Relaxed structures from a DFT study of CHNH2 adsorbed on Si-terminated IrSi(011) (axes b < a < c)

They can include metastable forms and reference structures, such as a clean host or a free molecule. Learned potentials proposed many of the starting structures, and made any amorphous part.

A slab (CH3Ir48NSi48), relaxed in rev-vdW-DF2 with the first 48 atoms held:
101
Lattice="13.176 0 0 -5.5698 11.9409 0 0 0 22.5" pbc="T T F"
Si 6.923 2.416 6
Si -0.296 2.818 6
Si 2.237 5.401 6
Si 8.194 5.803 6
Si -2.449 8.386 6
Si 3.507 8.788 6
Si 6.04 11.371 6
Si -1.179 11.774 6
Ir 0.398 0.6 6.788
Ir 4.62 2.107 6.788
Ir 8.888 3.585 6.788
Ir -0.066 5.092 6.788
Ir 4.201 6.571 6.788
Ir 8.423 8.078 6.788
Ir -0.485 9.556 6.788
Ir 3.737 11.063 6.788
Ir 6.696 0.194 7.05
Ir 10.963 1.672 7.05
Ir 2.009 3.179 7.05
Ir 6.277 4.657 7.05
Ir -2.677 6.164 7.05
Ir 1.59 7.643 7.05
Ir 5.812 9.15 7.05
Ir -3.096 10.628 7.05
Si 2.703 0.961 7.837
Si 8.66 1.364 7.837
Si 11.193 3.947 7.837
Si 3.973 4.349 7.837
Si 6.506 6.932 7.837
Si -0.713 7.334 7.837
Si 1.82 9.917 7.837
Si 7.777 10.319 7.837
Si 12.434 0.724 8.916
Si 5.215 1.126 8.916
Si 7.747 3.709 8.916
Si 0.528 4.111 8.916
Si 3.061 6.694 8.916
Si 9.018 7.096 8.916
Si -1.625 9.68 8.916
Si 4.331 10.082 8.916
Ir 10.131 0.415 9.704
Ir 1.222 1.894 9.704
Ir 5.444 3.401 9.704
Ir 9.712 4.879 9.704
Ir 0.758 6.386 9.704
Ir 5.025 7.864 9.704
Ir -3.929 9.371 9.704
Ir 0.339 10.849 9.704
Ir 7.521 1.493 9.925
Ir -1.377 2.98 9.917
Ir 2.833 4.478 9.915
Ir 7.114 5.958 9.907
Ir 2.453 8.959 9.87
Ir 6.634 10.456 9.912
Ir -2.259 11.927 9.901
Ir -1.847 7.493 9.97
Si 0.177 8.637 10.615
Si 3.514 2.258 10.737
Si 9.51 2.641 10.741
Si 4.82 5.629 10.716
Si 7.29 8.236 10.735
Si -4.568 11.616 10.722
Si -1.174 5.238 10.776
Si 2.612 11.224 10.766
Si 0.079 2.135 11.895
Si 6.13 2.415 11.892
Si 8.578 5.075 11.889
Si 1.419 5.411 11.896
Si 3.907 8.066 11.857
Si -3.351 8.38 11.852
Si -0.767 11.033 11.885
Si 5.226 11.422 11.888
Ir 1.572 7.764 12.36
Ir -3.122 10.746 12.513
Ir 6.814 0.188 12.647
Ir 10.961 1.819 12.598
Ir 2.154 3.221 12.589
Ir 6.267 4.777 12.55
Ir -2.557 6.182 12.596
Ir -1.127 8.73 12.586
Ir 5.937 9.205 12.591
Ir 4.179 1.278 12.79
Ir 8.352 2.822 12.785
Ir 3.666 5.814 12.763
Ir 7.951 7.263 12.798
Ir 3.295 10.23 12.798
Ir 7.467 11.804 12.782
Ir -0.487 4.333 12.866
Si 9.071 0.581 13.422
Si 1.843 1.001 13.389
Si 4.403 3.572 13.404
Si 10.32 3.997 13.443
Si 5.622 6.977 13.409
Si 8.178 9.565 13.413
Si -0.26 6.655 13.49
Si 0.99 9.827 13.522
C -0.412 9.12 14.568
N -0.272 7.732 15.174
H -1.057 9.755 15.187
H -1.105 7.516 15.737
H 0.561 7.637 15.772

A slab (CH3Ir48NSi48), relaxed in rev-vdW-DF2 with the first 48 atoms held:
101
Lattice="13.176 0 0 -5.5698 11.9409 0 0 0 22.5" pbc="T T F"
Si 6.923 2.416 6
Si -0.296 2.818 6
Si 2.237 5.401 6
Si 8.194 5.803 6
Si -2.449 8.386 6
Si 3.507 8.788 6
Si 6.04 11.371 6
Si -1.179 11.774 6
Ir 0.398 0.6 6.788
Ir 4.62 2.107 6.788
Ir 8.888 3.585 6.788
Ir -0.066 5.092 6.788
Ir 4.201 6.571 6.788
Ir 8.423 8.078 6.788
Ir -0.485 9.556 6.788
Ir 3.737 11.063 6.788
Ir 6.696 0.194 7.05
Ir 10.963 1.672 7.05
Ir 2.009 3.179 7.05
Ir 6.277 4.657 7.05
Ir -2.677 6.164 7.05
Ir 1.59 7.643 7.05
Ir 5.812 9.15 7.05
Ir -3.096 10.628 7.05
Si 2.703 0.961 7.837
Si 8.66 1.364 7.837
Si 11.193 3.947 7.837
Si 3.973 4.349 7.837
Si 6.506 6.932 7.837
Si -0.713 7.334 7.837
Si 1.82 9.917 7.837
Si 7.777 10.319 7.837
Si 12.434 0.724 8.916
Si 5.215 1.126 8.916
Si 7.747 3.709 8.916
Si 0.528 4.111 8.916
Si 3.061 6.694 8.916
Si 9.018 7.096 8.916
Si -1.625 9.68 8.916
Si 4.331 10.082 8.916
Ir 10.131 0.415 9.704
Ir 1.222 1.894 9.704
Ir 5.444 3.401 9.704
Ir 9.712 4.879 9.704
Ir 0.758 6.386 9.704
Ir 5.025 7.864 9.704
Ir -3.929 9.371 9.704
Ir 0.339 10.849 9.704
Ir 7.531 1.523 9.929
Ir -1.378 2.973 9.924
Ir 2.837 4.496 9.908
Ir 7.114 5.957 9.912
Ir -1.84 7.48 9.921
Ir 2.418 8.921 9.908
Ir 6.642 10.461 9.905
Ir -2.263 11.927 9.915
Si 2.626 11.235 10.645
Si 3.506 2.279 10.715
Si 4.827 5.623 10.745
Si 7.329 8.235 10.732
Si -4.561 11.607 10.744
Si 9.54 2.631 10.754
Si -1.177 5.264 10.752
Si 0.14 8.605 10.788
Si 6.122 2.506 11.849
Si 0.071 2.132 11.895
Si 8.611 5.123 11.888
Si 1.443 5.49 11.894
Si 3.901 8.046 11.869
Si -3.205 8.462 11.896
Si -0.783 11.041 11.884
Si 5.242 11.465 11.887
Ir 6.797 0.279 12.467
Ir 5.953 9.224 12.532
Ir 2.147 3.257 12.563
Ir 6.305 4.819 12.603
Ir -2.523 6.256 12.622
Ir 1.607 7.8 12.648
Ir 3.291 10.25 12.622
Ir -3.087 10.802 12.592
Ir 10.952 1.812 12.671
Ir 4.181 1.334 12.755
Ir 8.356 2.846 12.767
Ir -0.501 4.323 12.801
Ir 3.696 5.838 12.813
Ir 8.002 7.311 12.8
Ir 7.478 11.823 12.811
Ir -0.969 8.874 12.856
Si 1.849 1.053 13.405
Si 4.407 3.601 13.403
Si 10.329 4.019 13.424
Si -0.27 6.598 13.441
Si 5.675 7.015 13.407
Si 8.207 9.587 13.399
Si 9.027 0.556 13.48
Si 1.063 10.011 13.6
C 1.148 11.639 14.553
H 5.867 0.074 15.133
N 8.026 0.178 15.161
H 7.856 1.04 15.697
H 2.886 11.428 15.792

A slab (CH3Ir48NSi48), relaxed in rev-vdW-DF2 with the first 48 atoms held:
101
Lattice="13.176 0 0 -5.5698 11.9409 0 0 0 22.5" pbc="T T F"
Si 6.923 2.416 6
Si -0.296 2.818 6
Si 2.237 5.401 6
Si 8.194 5.803 6
Si -2.449 8.386 6
Si 3.507 8.788 6
Si 6.04 11.371 6
Si -1.179 11.774 6
Ir 0.398 0.6 6.788
Ir 4.62 2.107 6.788
Ir 8.888 3.585 6.788
Ir -0.066 5.092 6.788
Ir 4.201 6.571 6.788
Ir 8.423 8.078 6.788
Ir -0.485 9.556 6.788
Ir 3.737 11.063 6.788
Ir 6.696 0.194 7.05
Ir 10.963 1.672 7.05
Ir 2.009 3.179 7.05
Ir 6.277 4.657 7.05
Ir -2.677 6.164 7.05
Ir 1.59 7.643 7.05
Ir 5.812 9.15 7.05
Ir -3.096 10.628 7.05
Si 2.703 0.961 7.837
Si 8.66 1.364 7.837
Si 11.193 3.947 7.837
Si 3.973 4.349 7.837
Si 6.506 6.932 7.837
Si -0.713 7.334 7.837
Si 1.82 9.917 7.837
Si 7.777 10.319 7.837
Si 12.434 0.724 8.916
Si 5.215 1.126 8.916
Si 7.747 3.709 8.916
Si 0.528 4.111 8.916
Si 3.061 6.694 8.916
Si 9.018 7.096 8.916
Si -1.625 9.68 8.916
Si 4.331 10.082 8.916
Ir 10.131 0.415 9.704
Ir 1.222 1.894 9.704
Ir 5.444 3.401 9.704
Ir 9.712 4.879 9.704
Ir 0.758 6.386 9.704
Ir 5.025 7.864 9.704
Ir -3.929 9.371 9.704
Ir 0.339 10.849 9.704
Ir 3.316 0.001 9.919
Ir 7.523 1.512 9.917
Ir -1.375 2.979 9.917
Ir 2.846 4.489 9.918
Ir 7.111 5.967 9.924
Ir -1.85 7.474 9.919
Ir 2.431 8.959 9.933
Ir 6.645 10.461 9.92
Si -1.197 5.273 10.741
Si 0.126 8.635 10.726
Si 2.624 11.248 10.738
Si -4.542 11.605 10.747
Si 3.514 2.277 10.755
Si 9.509 2.659 10.752
Si 4.787 5.651 10.794
Si 7.322 8.247 10.762
Si 1.468 5.473 11.825
Si 0.125 2.135 11.873
Si 6.136 2.534 11.893
Si 8.615 5.159 11.892
Si 3.994 8.143 11.86
Si -3.185 8.472 11.903
Si -0.745 11.095 11.894
Si 5.285 11.485 11.886
Ir 6.855 0.312 12.608
Ir 10.988 1.873 12.612
Ir 2.169 3.295 12.602
Ir 6.245 4.9 12.578
Ir 1.732 7.785 12.588
Ir 5.998 9.275 12.631
Ir -3.033 10.809 12.596
Ir -0.477 4.317 12.747
Ir -2.497 6.263 12.66
Ir 4.211 1.366 12.821
Ir 8.367 2.915 12.801
Ir 8.022 7.334 12.827
Ir -0.92 8.802 12.83
Ir 3.334 10.317 12.78
Ir 7.525 11.848 12.816
Ir 3.684 5.938 13.174
Si 9.11 0.66 13.399
Si 1.886 1.068 13.428
Si 10.362 4.058 13.427
Si 8.266 9.617 13.428
Si 1.006 10.025 13.404
Si 4.395 3.658 13.453
Si -0.208 6.572 13.495
Si 5.717 7.081 13.489
C 2.281 6.911 14.39
N 1.028 6.293 15.008
H 2.743 7.561 15.143
H 1.14 5.287 15.2
H 0.785 6.772 15.884

A slab (CH3Ir48NSi48), relaxed in rev-vdW-DF2 with the first 48 atoms held:
101
Lattice="13.176 0 0 -5.5698 11.9409 0 0 0 22.5" pbc="T T F"
Si 6.923 2.416 6
Si -0.296 2.818 6
Si 2.237 5.401 6
Si 8.194 5.803 6
Si -2.449 8.386 6
Si 3.507 8.788 6
Si 6.04 11.371 6
Si -1.179 11.774 6
Ir 0.398 0.6 6.788
Ir 4.62 2.107 6.788
Ir 8.888 3.585 6.788
Ir -0.066 5.092 6.788
Ir 4.201 6.571 6.788
Ir 8.423 8.078 6.788
Ir -0.485 9.556 6.788
Ir 3.737 11.063 6.788
Ir 6.696 0.194 7.05
Ir 10.963 1.672 7.05
Ir 2.009 3.179 7.05
Ir 6.277 4.657 7.05
Ir -2.677 6.164 7.05
Ir 1.59 7.643 7.05
Ir 5.812 9.15 7.05
Ir -3.096 10.628 7.05
Si 2.703 0.961 7.837
Si 8.66 1.364 7.837
Si 11.193 3.947 7.837
Si 3.973 4.349 7.837
Si 6.506 6.932 7.837
Si -0.713 7.334 7.837
Si 1.82 9.917 7.837
Si 7.777 10.319 7.837
Si 12.434 0.724 8.916
Si 5.215 1.126 8.916
Si 7.747 3.709 8.916
Si 0.528 4.111 8.916
Si 3.061 6.694 8.916
Si 9.018 7.096 8.916
Si -1.625 9.68 8.916
Si 4.331 10.082 8.916
Ir 10.131 0.415 9.704
Ir 1.222 1.894 9.704
Ir 5.444 3.401 9.704
Ir 9.712 4.879 9.704
Ir 0.758 6.386 9.704
Ir 5.025 7.864 9.704
Ir -3.929 9.371 9.704
Ir 0.339 10.849 9.704
Ir 3.316 0.004 9.929
Ir 7.525 1.508 9.915
Ir -1.376 2.976 9.909
Ir 2.834 4.493 9.9
Ir 7.113 5.961 9.902
Ir -1.851 7.473 9.911
Ir 2.428 8.945 9.91
Ir 6.641 10.457 9.913
Si 3.512 2.287 10.73
Si 9.507 2.651 10.728
Si -1.178 5.257 10.738
Si 4.817 5.636 10.733
Si 7.312 8.24 10.744
Si 0.132 8.617 10.737
Si 2.631 11.226 10.737
Si -4.557 11.607 10.745
Si 0.097 2.124 11.883
Si 6.092 2.495 11.897
Si 8.59 5.119 11.876
Si 1.439 5.461 11.875
Si 3.912 8.099 11.884
Si -3.241 8.454 11.886
Si -0.784 11.057 11.871
Si 5.255 11.437 11.883
Ir 2.166 3.241 12.544
Ir 6.837 0.263 12.573
Ir 10.962 1.843 12.571
Ir 6.284 4.83 12.554
Ir -2.533 6.239 12.59
Ir 1.601 7.806 12.573
Ir 5.957 9.223 12.596
Ir -3.097 10.788 12.587
Ir 4.188 1.282 12.763
Ir 8.347 2.866 12.787
Ir -0.497 4.315 12.792
Ir 3.666 5.846 12.78
Ir 7.993 7.302 12.799
Ir -1.003 8.832 12.799
Ir 3.312 10.289 12.796
Ir 7.482 11.834 12.804
Si 9.087 0.635 13.399
Si 1.859 1.055 13.432
Si 10.331 4.026 13.409
Si -0.275 6.595 13.411
Si 5.654 6.994 13.417
Si 8.209 9.583 13.412
Si 0.977 9.994 13.412
Si 4.37 3.647 13.517
C 4.722 2.69 15.069
H 6.741 2.951 15.118
H 3.906 2.219 15.627
N 5.931 2.559 15.614
H 6.126 1.838 16.306

A slab (CH3Ir48NSi48), relaxed in rev-vdW-DF2 with the first 48 atoms held:
101
Lattice="13.176 0 0 -5.5698 11.9409 0 0 0 22.5" pbc="T T F"
Si 6.923 2.416 6
Si -0.296 2.818 6
Si 2.237 5.401 6
Si 8.194 5.803 6
Si -2.449 8.386 6
Si 3.507 8.788 6
Si 6.04 11.371 6
Si -1.179 11.774 6
Ir 0.398 0.6 6.788
Ir 4.62 2.107 6.788
Ir 8.888 3.585 6.788
Ir -0.066 5.092 6.788
Ir 4.201 6.571 6.788
Ir 8.423 8.078 6.788
Ir -0.485 9.556 6.788
Ir 3.737 11.063 6.788
Ir 6.696 0.194 7.05
Ir 10.963 1.672 7.05
Ir 2.009 3.179 7.05
Ir 6.277 4.657 7.05
Ir -2.677 6.164 7.05
Ir 1.59 7.643 7.05
Ir 5.812 9.15 7.05
Ir -3.096 10.628 7.05
Si 2.703 0.961 7.837
Si 8.66 1.364 7.837
Si 11.193 3.947 7.837
Si 3.973 4.349 7.837
Si 6.506 6.932 7.837
Si -0.713 7.334 7.837
Si 1.82 9.917 7.837
Si 7.777 10.319 7.837
Si 12.434 0.724 8.916
Si 5.215 1.126 8.916
Si 7.747 3.709 8.916
Si 0.528 4.111 8.916
Si 3.061 6.694 8.916
Si 9.018 7.096 8.916
Si -1.625 9.68 8.916
Si 4.331 10.082 8.916
Ir 10.131 0.415 9.704
Ir 1.222 1.894 9.704
Ir 5.444 3.401 9.704
Ir 9.712 4.879 9.704
Ir 0.758 6.386 9.704
Ir 5.025 7.864 9.704
Ir -3.929 9.371 9.704
Ir 0.339 10.849 9.704
Ir 7.525 1.498 9.907
Ir -1.377 2.979 9.918
Ir 7.112 5.955 9.904
Ir -1.846 7.478 9.913
Ir 2.422 8.938 9.919
Ir 6.643 10.461 9.919
Ir -2.262 11.927 9.913
Ir 2.844 4.498 9.951
Si 3.529 2.264 10.72
Si 9.502 2.65 10.739
Si -1.185 5.263 10.732
Si 4.839 5.636 10.748
Si 7.316 8.238 10.731
Si 2.634 11.22 10.732
Si -4.549 11.604 10.742
Si 0.137 8.617 10.76
Si 6.153 2.477 11.842
Si 1.41 5.514 11.83
Si 0.103 2.137 11.88
Si 8.591 5.114 11.875
Si 3.886 8.047 11.902
Si -3.245 8.462 11.886
Si -0.783 11.076 11.877
Si 5.248 11.435 11.881
Ir 6.839 0.273 12.569
Ir 10.972 1.838 12.586
Ir 6.29 4.819 12.583
Ir -2.54 6.248 12.585
Ir 1.592 7.811 12.647
Ir 5.933 9.202 12.57
Ir -3.088 10.8 12.601
Ir 2.119 3.297 12.667
Ir 4.19 1.346 12.776
Ir 8.369 2.865 12.805
Ir -0.505 4.334 12.793
Ir 7.981 7.302 12.788
Ir -1.012 8.848 12.814
Ir 3.308 10.284 12.786
Ir 7.483 11.83 12.793
Ir 3.631 5.772 12.876
Si 9.094 0.622 13.407
Si 1.864 1.043 13.422
Si 10.34 4.032 13.413
Si -0.298 6.61 13.424
Si 5.632 6.98 13.432
Si 8.193 9.581 13.397
Si 0.972 10.012 13.42
Si 4.565 3.539 13.526
C 2.605 4.52 14.291
H 1.793 4.966 14.879
N 3.649 3.867 15.179
H 3.308 3.038 15.689
H 4.078 4.539 15.828
